Relaxed structures from a DFT study of gaseous CuEt; name: ethylcopper

They can include metastable forms and fragments. An ion may have rearranged or come apart. Learned potentials proposed many of the starting structures.

The cation of CuEt (2 C, 1 Cu and 5 H atoms, charge +1, doublet), relaxed in ωB97X-D3(BJ):
8
pbc="F F F"
Cu 2.114 -0.423 0.149
C -0.426 0.669 -0.08
C 0.116 -0.708 0.066
H -0.222 1.31 0.781
H -0.127 1.158 -1.009
H -1.527 0.575 -0.13
H 0.085 -1.368 -0.804
H -0.014 -1.213 1.027

The anion of CuEt (2 C, 1 Cu and 5 H atoms, charge -1, doublet), relaxed in ωB97X-D3(BJ):
8
pbc="F F F"
Cu 0.549 -2.066 -0.885
C -0.323 0.708 -0.242
C 0.298 -0.556 0.369
H -1.312 0.501 -0.668
H 0.29 1.096 -1.064
H -0.452 1.534 0.479
H 1.277 -0.31 0.807
H -0.328 -0.907 1.204
